Relaxed structures from a DFT study of an O vacancy near the interface of monoclinic HfO2(001) on amorphous SiO2

They can include metastable forms and reference structures, such as a clean host or a free molecule. Learned potentials proposed many of the starting structures, and made any amorphous part.

A reaction's end (H2Hf50O177Si39, charge +2), relaxed in HSE06:
268
Lattice="11.4649 0 0 0.1224 11.5557 0 0 0 26.6217" pbc="T T T"
O 10.522 1.836 0.11
O 0.534 4.083 0.059
O 2.92 8.646 0.1
O 7.978 8.835 0.083
O 3.48 11.337 0.088
O 1.22 6.742 0.247
O 6.216 4.149 0.309
O 2.828 2.311 0.514
O 9.663 5.325 0.498
O 0.634 9.322 0.521
O 7.495 0.284 0.608
Hf 5.736 11.413 0.627
O 5.502 7.028 0.756
Hf 3.593 6.794 0.957
Hf 10.042 9.026 0.958
Hf 0.822 2.252 1.204
Hf 7.813 4.506 1.242
Hf 9.166 0.798 1.392
Hf 4.771 3.2 1.357
Hf 2.453 10.119 1.538
Hf 0.161 5.596 1.57
Hf 6.87 8.015 1.65
O 1.236 0.33 1.775
O 8.369 2.708 1.833
O 3.678 4.916 1.775
O 5.904 9.757 1.884
O 10.678 7.37 2.013
O 5.523 1.482 2.362
O 10.18 10.715 2.412
O 0.958 3.799 2.539
O 7.794 6.197 2.455
O 3.336 8.386 2.576
O 10.874 1.771 2.74
O 8.664 8.695 2.716
O 6.365 4.05 2.831
O 1.722 6.29 2.825
O 3.901 10.989 2.784
O 3.596 2.874 3.221
O 10.351 5.127 3.216
O 8.181 0.573 3.272
O 1.299 9.762 3.275
O 5.94 7.611 3.48
Hf 0.275 0.025 3.633
Hf 7.209 2.317 3.664
Hf 2.687 4.641 3.667
Hf 9.549 6.994 3.692
Hf 4.899 9.379 3.721
Hf 4.037 1.082 4.003
Hf 10.916 3.379 4.132
Hf 6.376 5.724 4.145
Hf 1.824 7.955 4.107
Hf 8.736 10.331 4.078
O 1.998 0.837 4.398
O 8.92 3.034 4.543
O 4.379 5.429 4.479
O 6.725 10.051 4.471
O 11.282 7.583 4.577
O 5.925 1.352 5.042
O 1.36 3.668 5.095
O 8.268 5.966 5.104
O 10.609 10.579 5.052
O 3.703 8.282 5.154
O 11.215 1.498 5.34
O 4.446 10.749 5.345
O 6.674 3.824 5.392
O 2.124 6.112 5.412
O 9.018 8.427 5.381
O 3.668 2.087 5.903
O 10.562 4.459 5.929
O 1.437 9.001 5.922
O 8.355 11.378 5.911
O 6.017 6.663 6.033
Hf 1.668 1.791 6.237
Hf 8.559 4.106 6.322
Hf 3.994 6.418 6.337
Hf 10.928 8.682 6.316
Hf 6.363 11.013 6.26
Hf 9.977 0.458 6.697
Hf 5.392 2.803 6.688
Hf 0.834 5.114 6.748
Hf 3.181 9.692 6.709
Hf 7.75 7.407 6.753
O 2.183 11.473 6.998
O 4.444 4.591 7.12
O 6.819 9.205 7.136
O 9.128 2.32 7.223
O 11.41 6.926 7.267
O 10.959 10.335 7.638
O 6.326 1.112 7.672
O 1.713 3.42 7.695
O 8.627 5.735 7.733
O 4.069 8.019 7.763
O 4.875 10.586 7.922
O 0.186 1.34 7.953
O 7.119 3.671 7.993
O 2.513 5.98 8.032
O 9.422 8.252 8.069
O 8.874 0.109 8.526
O 4.397 2.508 8.539
O 2.091 9.361 8.529
O 11.173 4.742 8.593
O 6.713 7.115 8.657
Hf 1.206 11.175 8.81
Hf 8.018 1.927 8.912
Hf 3.424 4.289 8.925
Hf 5.718 8.874 8.926
Hf 10.333 6.591 9.039
Hf 4.876 0.664 9.228
Hf 0.256 2.947 9.314
Hf 7.17 5.288 9.351
Hf 2.56 7.59 9.44
Hf 9.384 9.864 9.354
O 2.85 0.398 9.538
O 5.183 5.003 9.822
O 7.427 9.579 9.816
O 0.587 7.119 10.02
O 9.741 2.297 10.082
O 2.098 3.27 10.247
O 11.266 10.312 10.16
O 6.732 0.914 10.3
O 9.03 5.496 10.301
O 4.466 7.835 10.386
O 7.42 3.434 10.545
O 5.155 10.312 10.548
O 0.634 1.124 10.553
O 2.93 5.665 10.615
O 9.807 8.037 10.847
O 4.519 1.685 11.036
O 2.118 8.829 11.125
O 11.326 3.954 11.184
O 8.987 11.047 11.208
Hf 2.564 1.346 11.343
Hf 9.314 3.864 11.457
O 6.826 6.263 11.508
Hf 10.665 0.105 11.567
Hf 4.833 6.022 11.573
Hf 7.035 10.515 11.662
Hf 6.298 2.266 11.838
Hf 0.238 8.216 11.815
Hf 3.818 9.559 11.919
Hf 1.623 4.648 11.974
O 2.769 11.198 12.216
O 5.241 3.982 12.485
Hf 8.439 7.159 12.494
O 7.553 8.895 12.524
O 1.567 6.778 12.595
O 2.67 2.969 12.746
O 11.293 10.092 12.66
O 8.287 2.698 12.867
O 7.109 0.628 13.016
O 9.386 5.084 13.04
O 4.043 7.719 12.96
O 5.268 10.635 13.119
O 3.437 5.325 13.233
O 10.59 7.154 13.309
O 0.234 0.675 13.4
O 4.942 1.839 13.546
Si 4.083 3.363 13.511
O 0.477 4.728 13.589
Si 2.844 6.811 13.602
H 9.497 0.699 13.854
Si 8.24 1.438 13.898
H 0.397 1.404 14.007
Si 10.649 5.601 13.966
O 1.497 9.318 14.089
Si 4.912 0.282 14.203
Si 0.431 10.648 14.213
O 8.006 6.894 14.4
O 3.436 0.168 14.79
O 10.504 10.276 14.985
O 3.842 3.563 15.054
O 2.472 7.172 15.12
O 7.858 1.823 15.408
O 5.878 0.263 15.486
O 10.488 5.339 15.546
Si 1.838 8.61 15.544
O 1.183 11.394 15.527
Si 8.105 7.25 15.966
Si 2.697 11.175 16.033
O 9.228 8.387 16.183
O 2.916 9.575 16.247
O 0.45 8.54 16.337
Si 10.486 9.349 16.314
Si 6.604 1.396 16.391
O 6.67 7.738 16.471
Si 4.343 3.592 16.582
O 5.7 2.705 16.666
O 4.547 5.149 16.895
O 8.552 6.046 16.975
Si 10.062 5.49 17.118
O 2.995 0.363 17.371
O 3.161 2.985 17.485
O 4.395 7.713 17.626
O 10.352 10.249 17.622
O 7.035 0.733 17.78
O 11.142 6.502 17.78
Si 5.914 8.278 17.781
O 6.18 9.861 17.826
O 2.325 6.093 17.997
Si 3.929 6.196 17.971
O 10.079 4.216 18.143
Si 2.806 1.652 18.324
Si 6.909 10.983 18.737
O 1.278 1.671 18.8
Si 0.935 6.322 18.791
O 6.454 7.685 19.193
Si 9.975 10.511 19.166
O 8.361 10.558 19.313
O 4.627 5.775 19.364
O 3.864 1.551 19.515
O 10.556 0.334 19.593
Si 10.644 4.212 19.701
O 0.574 5.04 19.704
O 1.121 7.642 19.669
O 5.865 11.266 19.927
Si 0.235 1.383 20.008
Si 5.922 6.441 20.071
O 10.607 9.339 20.082
O 7.141 5.411 20.246
O 10.914 2.749 20.284
O 1.718 10.035 20.493
Si 4.704 0.73 20.619
Si 0.605 8.846 20.578
O 9.615 4.897 20.735
O 1.087 0.889 21.301
O 5.663 1.768 21.379
Si 8.174 4.997 21.421
O 5.39 6.864 21.543
O 3.718 11.511 21.532
Si 2.137 11.143 21.616
O 7.659 3.558 22.019
O 5.152 4.228 22.02
O 0.501 8.385 22.125
Si 6.158 2.989 22.286
Si 4.995 5.727 22.618
O 8.2 6.161 22.573
O 1.731 10.508 23.065
O 3.51 5.849 23.172
Si 0.748 9.256 23.456
O 6.037 2.408 23.806
O 5.987 5.859 23.888
Si 7.401 6.603 23.925
O 10.799 9.767 24.019
O 7.163 8.172 24.208
O 10.18 0.678 24.33
O 11.197 2.994 24.426
O 1.757 4.561 24.397
O 8.308 10.426 24.496
O 3.541 1.428 24.578
Si 3.237 5.132 24.597
O 1.36 8.335 24.625
O 10.794 5.538 24.75
Si 9.834 10.76 24.812
Si 4.836 2.405 24.86
O 4.208 3.877 24.95
Si 0.349 4.343 25.063
Si 11.109 1.615 25.206
O 8.216 6.036 25.211
Si 7.311 9.4 25.26
O 1.155 1.118 25.693
Si 9.728 6.229 25.738
O 5.981 10.181 25.703
O 3.451 6.162 25.763
Si 2.794 1.109 25.976
O 10.188 7.727 26.021
Si 1.419 8.21 26.216
O 5.255 1.818 26.338
O 9.993 10.776 26.436

A reaction's end (H2Hf50O177Si39, charge +2), relaxed in HSE06:
268
Lattice="11.4649 0 0 0.1224 11.5557 0 0 0 26.6217" pbc="T T T"
O 0.542 4.069 0.019
O 10.488 1.823 0.073
O 2.886 8.635 0.064
O 7.946 8.85 0.104
O 3.449 11.312 0.085
O 1.201 6.719 0.21
O 6.101 4.139 0.291
O 2.772 2.282 0.493
O 9.646 5.261 0.544
O 0.591 9.284 0.483
O 7.452 0.266 0.583
Hf 5.688 11.4 0.611
O 5.474 7.006 0.725
Hf 3.563 6.771 0.879
Hf 9.997 9.007 0.941
Hf 0.772 2.222 1.185
Hf 7.717 4.492 1.203
Hf 9.113 0.794 1.37
Hf 4.68 3.178 1.355
Hf 2.39 10.084 1.521
Hf 0.115 5.573 1.553
O 3.583 4.906 1.745
Hf 6.811 8.008 1.651
O 1.179 0.306 1.771
O 8.281 2.692 1.797
O 5.817 9.737 1.864
O 10.617 7.346 1.997
O 5.439 1.449 2.351
O 7.722 6.165 2.437
O 10.1 10.692 2.378
O 0.877 3.765 2.519
O 3.255 8.342 2.544
O 10.8 1.735 2.722
O 8.597 8.665 2.721
O 6.278 4.022 2.807
O 1.622 6.255 2.838
O 3.806 10.947 2.798
O 3.489 2.835 3.2
O 10.301 5.109 3.222
O 1.206 9.72 3.239
O 8.11 0.552 3.254
O 5.861 7.578 3.467
Hf 7.104 2.279 3.643
Hf 0.307 11.536 3.619
Hf 2.584 4.609 3.658
Hf 9.472 6.956 3.677
Hf 4.802 9.339 3.719
Hf 3.93 1.046 4
Hf 10.819 3.344 4.116
Hf 6.287 5.688 4.128
Hf 1.733 7.925 4.088
Hf 8.634 10.306 4.069
O 1.896 0.76 4.426
O 6.62 10.035 4.45
O 8.816 3.007 4.508
O 4.287 5.378 4.464
O 11.188 7.562 4.564
O 5.817 1.31 5.03
O 10.5 10.559 5.037
O 1.259 3.626 5.087
O 8.172 5.928 5.092
O 3.594 8.246 5.135
O 11.116 1.474 5.348
O 6.559 3.769 5.38
O 2.024 6.06 5.407
O 8.92 8.382 5.394
O 4.34 10.713 5.352
O 3.548 2.05 5.879
O 10.447 4.381 5.925
O 1.317 8.991 5.893
O 8.237 11.327 5.911
O 5.917 6.588 6.025
Hf 1.559 1.73 6.264
Hf 8.441 4.052 6.303
Hf 3.894 6.336 6.32
Hf 10.823 8.607 6.316
Hf 6.241 10.972 6.266
Hf 9.855 0.452 6.676
Hf 5.265 2.741 6.686
Hf 0.72 5.033 6.736
Hf 3.052 9.666 6.705
Hf 7.651 7.343 6.751
O 4.304 4.516 7.14
O 6.653 9.12 7.074
O 2.099 11.462 7.095
O 8.952 2.277 7.193
O 11.243 6.816 7.207
O 10.806 10.299 7.642
O 6.155 1.057 7.682
O 1.584 3.34 7.715
O 8.498 5.651 7.737
O 3.934 7.955 7.723
O 0.036 1.269 7.998
O 6.945 3.616 7.997
O 2.387 5.891 8.011
O 4.728 10.524 7.952
O 9.324 8.167 8.096
O 8.752 0.123 8.495
O 4.182 2.4 8.518
O 1.929 9.284 8.465
O 11.064 4.649 8.597
O 6.581 7.027 8.653
Hf 7.834 1.905 8.918
Hf 3.226 4.166 8.939
Hf 5.605 8.796 8.882
Hf 1.038 11.103 8.897
Hf 10.173 6.437 9.02
Hf 9.348 9.907 9.241
Hf 4.646 0.605 9.294
Hf 2.437 7.514 9.316
Hf 0.058 2.84 9.399
Hf 6.98 5.187 9.371
O 7.378 9.496 9.633
O 2.657 0.189 9.75
O 4.973 4.928 9.829
O 0.452 7.12 9.835
O 9.524 2.42 10.022
O 11.193 10.015 10.217
O 6.549 0.865 10.294
O 1.904 3.136 10.325
O 8.828 5.353 10.323
O 4.318 7.741 10.321
O 5.122 10.202 10.545
O 0.367 0.92 10.628
O 7.188 3.351 10.587
O 2.688 5.607 10.632
O 9.662 7.723 11.048
O 2.045 8.883 10.996
O 4.243 1.686 11.057
O 8.945 10.909 11.062
O 11.133 3.938 11.24
Hf 7.061 10.439 11.428
Hf 0.121 8.323 11.547
Hf 2.28 1.168 11.58
Hf 9.094 3.759 11.563
Hf 4.595 5.937 11.578
O 6.607 6.142 11.555
Hf 3.716 9.398 11.795
Hf 6.002 2.191 11.864
Hf 1.438 4.559 11.994
Hf 10.655 11.404 12.028
Hf 8.202 7.102 12.398
O 7.137 8.777 12.387
O 3.259 11.16 12.412
O 4.981 3.986 12.49
O 1.227 6.978 12.682
O 6.103 0.147 12.85
O 2.496 2.941 12.835
O 10.951 9.673 12.808
O 3.852 7.681 12.917
O 7.747 2.637 12.977
O 9.415 5.29 13.014
O 0.77 0.544 13.115
O 3.139 5.379 13.227
O 9.294 0.625 13.409
Si 3.884 3.393 13.586
Si 2.572 6.876 13.597
O 4.734 1.915 13.705
O 10.056 3.028 13.725
O 0.492 4.765 13.727
Si 8.828 1.997 14.065
Si 10.439 4.582 14.136
Si 5.329 0.479 14.245
O 1.761 9.753 14.238
O 8.39 7.23 14.351
Si 1.106 11.261 14.48
O 4.45 10.981 14.912
O 3.815 3.74 15.119
O 2.394 7.369 15.115
O 11.187 11.066 15.287
O 6.407 0.711 15.377
O 2.033 0.461 15.456
O 8.389 2.164 15.617
Si 1.863 8.826 15.593
O 10.24 4.795 15.707
O 9.305 9.205 15.746
Si 8.552 7.768 15.854
Si 3.366 11.161 16.129
O 0.403 8.739 16.243
Si 10.678 9.859 16.249
Si 7.003 1.782 16.415
O 6.014 3.065 16.514
Si 4.56 3.802 16.548
O 7.105 7.883 16.539
O 2.878 9.668 16.542
H 0.066 2.1 16.707
H 10.824 2.331 16.725
O 4.691 5.382 16.776
O 9.385 6.84 16.897
Si 10.4 5.612 17.109
O 3.771 0.472 17.369
O 0.427 6.192 17.36
O 3.555 3.093 17.583
O 4.822 7.892 17.685
O 10.478 10.438 17.709
O 7.166 1.049 17.835
Si 6.348 8.438 17.844
O 6.585 10.031 17.803
Si 4.349 6.372 18.005
Si 3.241 1.696 18.327
O 10.102 4.681 18.417
O 2.8 6.322 18.374
O 1.677 1.52 18.661
Si 1.25 6.481 18.733
Si 7.116 11.242 18.739
O 5.244 5.782 19.205
Si 10.15 10.813 19.233
O 6.855 7.852 19.284
O 1.016 7.952 19.334
O 8.553 10.946 19.405
O 10.789 0.628 19.554
O 4.095 1.698 19.673
O 0.72 5.443 19.843
Si 0.606 1.53 19.895
Si 10.895 4.468 19.85
O 5.991 11.333 19.882
O 11.475 2.998 20.075
Si 6.346 6.542 20.099
O 10.729 9.67 20.208
O 7.584 5.563 20.381
Si 0.716 9.013 20.493
O 1.91 10.123 20.455
Si 4.905 0.765 20.705
O 9.932 4.796 21.104
O 1.362 1.008 21.24
O 5.934 1.706 21.499
O 5.573 6.848 21.501
Si 8.438 5.015 21.64
Si 2.311 11.207 21.609
O 3.912 11.519 21.586
O 5.283 4.199 21.919
O 0.664 8.426 22.008
O 7.795 3.603 22.169
Si 6.293 3.009 22.356
Si 5.083 5.691 22.525
O 8.372 6.159 22.806
O 3.578 5.808 23.04
O 1.793 10.557 23.023
Si 0.806 9.285 23.375
O 6.014 5.777 23.849
O 6.046 2.491 23.882
O 10.833 9.782 23.909
Si 7.391 6.558 24.044
O 10.152 0.667 24.298
O 1.679 4.74 24.311
O 7.107 8.119 24.283
O 11.275 2.954 24.385
Si 3.211 5.175 24.492
O 8.32 10.352 24.452
O 3.521 1.401 24.562
O 1.351 8.347 24.574
O 10.659 5.445 24.755
Si 9.846 10.722 24.754
Si 4.785 2.423 24.862
O 4.084 3.864 24.892
Si 0.331 4.343 25.03
Si 11.099 1.587 25.175
Si 7.297 9.394 25.267
O 8.097 5.985 25.401
O 1.126 1.05 25.677
O 3.465 6.212 25.651
O 5.968 10.193 25.674
Si 9.665 6.168 25.79
Si 2.763 1.076 25.957
O 10.129 7.674 26.011
Si 1.39 8.191 26.168
O 5.187 1.817 26.339
O 9.988 10.734 26.38
